Relaxed structures: I4/mmm MoSi2(110) on P63/mmc NiSb(0001)

3 cells of MoSi2(110) on 4 of NiSb(0001), with [3-3-1] along [11-20]; the film is strained by +0.2% and −0.1% in the plane and +0.1% along its normal. The learned potential PET-MAD placed the film on the substrate, for up to three pairs of terminations. DFT then relaxed up to 6 Å on each side of the interface, with the rest of the substrate held and the rest of the film rigid, and the same atoms of each slab alone.

The interface (18 Mo, 20 Ni, 20 Sb and 36 Si atoms), relaxed in r2SCAN+rVV10:
94
Lattice="7.8296 0 0 -3.9148 6.7807 0 0 0 38.4" pbc="T T F"
Sb 1.958 1.128 7.085
Sb 5.873 1.128 7.085
Sb 0 4.518 7.085
Sb 3.915 4.518 7.085
Ni -1.956 3.389 8.302
Ni 1.959 3.389 8.302
Ni -3.913 6.779 8.302
Ni 0.002 6.779 8.302
Sb 0.002 2.261 9.496
Sb 3.917 2.261 9.496
Sb -1.955 5.651 9.496
Sb 1.96 5.651 9.496
Ni 1.956 3.389 10.843
Ni 5.871 3.389 10.843
Ni -0.001 6.779 10.843
Ni 3.913 6.779 10.843
Sb 1.957 1.13 12.088
Sb 5.872 1.13 12.088
Sb 0 4.52 12.088
Sb 3.915 4.52 12.088
Ni 0 0 13.364
Ni 3.915 0 13.364
Ni -1.957 3.39 13.364
Ni 1.957 3.39 13.364
Sb -0.025 2.22 14.632
Sb 3.917 2.259 14.645
Sb -1.961 5.653 14.609
Sb 1.98 5.693 14.632
Ni 1.906 3.421 15.802
Ni 3.926 0.042 15.895
Ni 5.842 3.359 15.894
Ni -3.867 6.754 16.03
Sb 1.968 1.26 17.203
Sb 3.809 4.446 17.203
Sb -0.055 4.553 17.246
Sb 5.952 1.085 17.442
Ni 1.88 3.436 18.307
Ni -2.238 5.814 18.255
Ni 3.887 0.071 18.379
Ni 5.798 3.38 18.379
Si 1.192 2.305 20.112
Mo 3.795 2.33 20.127
Mo -0.087 4.572 20.103
Si 2.515 4.597 20.112
Si 5.204 0.009 20.155
Si 2.438 0.118 20.152
Mo 7.725 0.061 20.219
Si 6.51 2.27 20.156
Si 5.032 4.612 20.152
Si 3.175 1.212 22.335
Si 4.453 3.426 22.336
Si -0.756 3.474 22.333
Si 0.529 5.699 22.334
Si 0.538 1.184 22.371
Mo 5.759 1.196 22.382
Mo 1.848 3.454 22.376
Mo -2.059 5.71 22.373
Si 3.159 5.724 22.371
Si 2.498 0.056 24.618
Si 5.115 0.071 24.619
Mo 7.723 0.062 24.625
Si 1.204 2.335 24.62
Mo 3.806 2.324 24.626
Si 6.412 2.316 24.619
Mo -0.108 4.583 24.623
Si 2.496 4.571 24.62
Si 5.115 4.59 24.617
Si 0.541 1.179 26.877
Si 3.159 1.21 26.879
Mo 5.765 1.192 26.877
Si 4.456 3.439 26.877
Si -0.756 3.47 26.879
Mo 1.85 3.452 26.877
Mo -2.065 5.712 26.877
Si 0.541 5.699 26.877
Si 3.159 5.73 26.879
Si 2.499 0.054 29.141
Si 5.121 0.074 29.143
Mo 7.724 0.062 29.101
Si 1.206 2.334 29.143
Mo 3.81 2.322 29.101
Si 6.414 2.314 29.141
Mo -0.105 4.582 29.101
Si 2.499 4.574 29.141
Si 5.121 4.594 29.143
Mo 5.772 1.193 31.283
Mo 1.857 3.453 31.283
Mo -2.058 5.713 31.283
Si 0.54 1.175 31.37
Si 3.172 1.21 31.371
Si 4.455 3.436 31.37
Si -0.743 3.47 31.371
Si 0.54 5.696 31.37
Si 3.172 5.731 31.371

The strained slab of I4/mmm MoSi2(110) alone (18 Mo and 36 Si atoms), relaxed in r2SCAN+rVV10:
54
Lattice="7.8296 0 0 -3.9148 6.7807 0 0 0 25.6" pbc="T T F"
Si 2.473 0.055 7.162
Si 5.106 0.093 7.162
Mo 7.704 0.074 7.234
Mo 3.789 2.334 7.234
Si 6.388 2.315 7.162
Si 1.191 2.354 7.162
Mo -0.126 4.594 7.234
Si 2.473 4.575 7.162
Si 5.106 4.614 7.162
Si 0.516 1.186 9.387
Si 3.147 1.221 9.386
Mo 5.746 1.204 9.423
Si 4.431 3.446 9.387
Si -0.768 3.481 9.386
Mo 1.831 3.464 9.423
Mo -2.083 5.724 9.423
Si 0.516 5.706 9.387
Si 3.147 5.741 9.386
Si 2.48 0.066 11.666
Si 5.097 0.08 11.665
Mo 7.703 0.073 11.667
Si 1.182 2.34 11.665
Mo 3.789 2.333 11.667
Si 6.395 2.326 11.666
Mo -0.126 4.594 11.667
Si 2.48 4.586 11.666
Si 5.097 4.6 11.665
Si 0.521 1.189 13.92
Si 3.139 1.22 13.922
Mo 5.745 1.202 13.921
Si 4.436 3.449 13.92
Si -0.776 3.48 13.922
Mo 1.83 3.462 13.921
Mo -2.085 5.722 13.921
Si 0.521 5.709 13.92
Si 3.139 5.74 13.922
Mo 7.704 0.072 16.144
Mo 3.79 2.332 16.144
Mo -0.125 4.592 16.144
Si 2.479 0.064 16.184
Si 5.101 0.084 16.186
Si 1.186 2.344 16.186
Si 6.394 2.324 16.184
Si 2.479 4.585 16.184
Si 5.101 4.604 16.186
Mo 5.752 1.203 18.326
Mo 1.837 3.463 18.326
Mo -2.078 5.723 18.326
Si 0.52 1.185 18.414
Si 3.152 1.22 18.414
Si 4.435 3.446 18.414
Si -0.763 3.481 18.414
Si 0.52 5.706 18.414
Si 3.152 5.741 18.414
